Relaxed structures: MoSTe on HfNI

In the stack, the two sheets are strained by up to about 3% to share a cell.

The stack (Hf14I14Mo9N14S9Te9), relaxed in r2SCAN+rVV10:
69
Lattice="9.9089 0 0 4.9545 8.5814 0 0 0 28.1738" pbc="T T F"
I 2.123 0.409 7.035
I 8.494 1.635 7.035
I 4.955 2.861 7.035
I 11.325 4.087 7.035
I 7.786 5.312 7.035
I 4.247 6.539 7.035
I 10.617 7.764 7.035
Hf 0 0 9.209
Hf 6.371 1.226 9.208
Hf 2.831 2.452 9.208
Hf 9.201 3.678 9.209
Hf 5.662 4.904 9.208
Hf 12.033 6.13 9.208
Hf 8.493 7.356 9.208
N 4.248 0.817 9.598
N 10.617 2.043 9.598
N 7.078 3.27 9.598
N 3.539 4.495 9.597
N 9.909 5.721 9.597
N 6.37 6.947 9.598
N 12.74 8.173 9.598
N 0 0 11.322
N 6.371 1.229 11.321
N 2.833 2.451 11.321
N 9.201 3.678 11.321
N 5.66 4.904 11.32
N 12.033 6.129 11.321
N 8.492 7.356 11.321
Hf 4.247 0.818 11.704
Hf 10.617 2.043 11.706
Hf 7.078 3.27 11.705
Hf 3.539 4.495 11.705
Hf 9.909 5.721 11.703
Hf 6.37 6.947 11.705
Hf 12.74 8.173 11.705
I 2.125 0.413 13.889
I 8.495 1.635 13.892
I 4.958 2.862 13.893
I 11.321 4.08 13.886
I 7.779 5.318 13.884
I 4.246 6.535 13.891
I 10.622 7.764 13.877
Te 3.609 2.075 17.791
Te 6.913 2.076 17.79
Te 10.221 2.077 17.789
Te 5.266 4.937 17.788
Te 8.574 4.934 17.8
Te 11.873 4.943 17.798
Te 6.915 7.791 17.795
Te 10.214 7.797 17.807
Te 13.519 7.802 17.793
Mo 0.31 0.17 19.706
Mo 3.609 0.17 19.711
Mo 6.916 0.172 19.71
Mo 1.962 3.031 19.706
Mo 5.263 3.03 19.704
Mo 8.568 3.027 19.707
Mo 3.616 5.893 19.707
Mo 6.916 5.887 19.708
Mo 10.22 5.89 19.715
S 3.612 2.078 21.193
S 6.914 2.078 21.193
S 10.219 2.076 21.193
S 5.263 4.935 21.193
S 8.566 4.934 21.196
S 11.873 4.937 21.195
S 6.913 7.796 21.194
S 10.218 7.799 21.197
S 13.523 7.799 21.194
